Relaxed structures: Zr2PS2

In Zr2PS2, one S atom in 14 was replaced by C or Cl. All runs used one cell of 35 atoms, in which the atoms and the lattice relaxed.

C substituting for S in Zr2PS2 (R-3m), 1 in 14, relaxed in r2SCAN+D3(BJ):
{"group": "R3", "cell": {"a": 9.726, "c": 26.671}, "sites": [["C", "3a", 0, 0, 0.0456], ["P", "3a", 0, 0, 0.286], ["P", "9b", 0.0463, 0.2378, 0.9522], ["P", "9b", 0.1399, 0.7101, 0.2864], ["S", "3a", 0, 0, 0.5068], ["S", "9b", 0.0446, 0.2374, 0.7317], ["S", "9b", 0.0476, 0.2395, 0.1732], ["S", "9b", 0.1426, 0.7138, 0.5065], ["S", "9b", 0.144, 0.7163, 0.0651], ["Zr", "3a", 0, 0, 0.6792], ["Zr", "3a", 0, 0, 0.8921], ["Zr", "9b", 0.049, 0.2338, 0.3439], ["Zr", "9b", 0.0511, 0.2404, 0.5591], ["Zr", "9b", 0.1459, 0.7102, 0.8949], ["Zr", "9b", 0.1597, 0.7123, 0.6838]]}

C substituting for S in Zr2PS2 (R-3m), 1 in 14, relaxed in rVV10:
{"group": "R3", "cell": {"a": 9.825, "c": 26.767}, "sites": [["C", "3a", 0, 0, 0.9533], ["P", "3a", 0, 0, 0.714], ["P", "9b", 0.0434, 0.8064, 0.3803], ["P", "9b", 0.1418, 0.4288, 0.7144], ["S", "3a", 0, 0, 0.494], ["S", "9b", 0.0474, 0.8095, 0.1611], ["S", "9b", 0.0495, 0.8106, 0.6007], ["S", "9b", 0.1407, 0.4292, 0.9341], ["S", "9b", 0.1415, 0.4272, 0.4943], ["Zr", "3a", 0, 0, 0.1082], ["Zr", "3a", 0, 0, 0.3206], ["Zr", "9b", 0.0433, 0.8122, 0.7723], ["Zr", "9b", 0.0455, 0.8267, 0.9823], ["Zr", "9b", 0.1441, 0.4262, 0.108], ["Zr", "9b", 0.1481, 0.4325, 0.3224]]}

C substituting for S in Zr2PS2 (R-3m), 1 in 14, relaxed in HSE06+D3(BJ):
{"group": "R3", "cell": {"a": 9.581, "c": 25.953}, "sites": [["C", "3a", 0, 0, 0.9515], ["P", "3a", 0, 0, 0.7141], ["P", "9b", 0.0424, 0.8056, 0.3802], ["P", "9b", 0.1424, 0.4295, 0.7143], ["S", "3a", 0, 0, 0.4958], ["S", "9b", 0.0475, 0.8093, 0.1629], ["S", "9b", 0.0494, 0.8111, 0.5988], ["S", "9b", 0.1401, 0.4301, 0.9322], ["S", "9b", 0.1417, 0.4272, 0.4964], ["Zr", "3a", 0, 0, 0.1093], ["Zr", "3a", 0, 0, 0.3196], ["Zr", "9b", 0.0438, 0.8134, 0.7729], ["Zr", "9b", 0.0459, 0.826, 0.9813], ["Zr", "9b", 0.1432, 0.4262, 0.1087], ["Zr", "9b", 0.1493, 0.4337, 0.322]]}

Cl substituting for S in Zr2PS2 (R-3m), 1 in 14, relaxed in r2SCAN+D3(BJ):
{"group": "R3", "cell": {"a": 9.727, "c": 26.679}, "sites": [["Cl", "3a", 0, 0, 0.9234], ["P", "3a", 0, 0, 0.1431], ["P", "9b", 0.0475, 0.2369, 0.8099], ["P", "9b", 0.1449, 0.7163, 0.1426], ["S", "3a", 0, 0, 0.364], ["S", "9b", 0.0469, 0.2371, 0.0307], ["S", "9b", 0.0493, 0.2393, 0.5887], ["S", "9b", 0.1427, 0.7143, 0.922], ["S", "9b", 0.1434, 0.7146, 0.3639], ["Zr", "3a", 0, 0, 0.5345], ["Zr", "3a", 0, 0, 0.7507], ["Zr", "9b", 0.046, 0.2374, 0.4184], ["Zr", "9b", 0.0482, 0.2398, 0.2018], ["Zr", "9b", 0.1333, 0.7149, 0.5326], ["Zr", "9b", 0.1411, 0.7143, 0.7509]]}

Cl substituting for S in Zr2PS2 (R-3m), 1 in 14, relaxed in rVV10:
{"group": "R3", "cell": {"a": 9.832, "c": 26.77}, "sites": [["Cl", "3a", 0, 0, 0.6473], ["P", "3a", 0, 0, 0.4284], ["P", "9b", 0.0497, 0.8118, 0.0956], ["P", "9b", 0.1441, 0.4299, 0.4281], ["S", "3a", 0, 0, 0.2083], ["S", "9b", 0.0475, 0.8092, 0.3152], ["S", "9b", 0.0477, 0.8098, 0.875], ["S", "9b", 0.143, 0.4294, 0.2083], ["S", "9b", 0.1432, 0.4274, 0.6486], ["Zr", "3a", 0, 0, 0.0364], ["Zr", "3a", 0, 0, 0.821], ["Zr", "9b", 0.0479, 0.8082, 0.4874], ["Zr", "9b", 0.0486, 0.7996, 0.7051], ["Zr", "9b", 0.1417, 0.4273, 0.0361], ["Zr", "9b", 0.142, 0.4291, 0.8201]]}

Cl substituting for S in Zr2PS2 (R-3m), 1 in 14, relaxed in HSE06+D3(BJ):
{"group": "R3", "cell": {"a": 9.574, "c": 26.007}, "sites": [["Cl", "3a", 0, 0, 0.0742], ["P", "3a", 0, 0, 0.8569], ["P", "9b", 0.0497, 0.8117, 0.5241], ["P", "9b", 0.1439, 0.4298, 0.8568], ["S", "3a", 0, 0, 0.6387], ["S", "9b", 0.0479, 0.8094, 0.742], ["S", "9b", 0.048, 0.81, 0.3055], ["S", "9b", 0.1431, 0.4295, 0.6387], ["S", "9b", 0.1433, 0.4274, 0.0753], ["Zr", "3a", 0, 0, 0.2506], ["Zr", "3a", 0, 0, 0.4645], ["Zr", "9b", 0.0476, 0.8076, 0.9166], ["Zr", "9b", 0.0481, 0.8008, 0.133], ["Zr", "9b", 0.1418, 0.4292, 0.2493], ["Zr", "9b", 0.142, 0.4267, 0.4638]]}
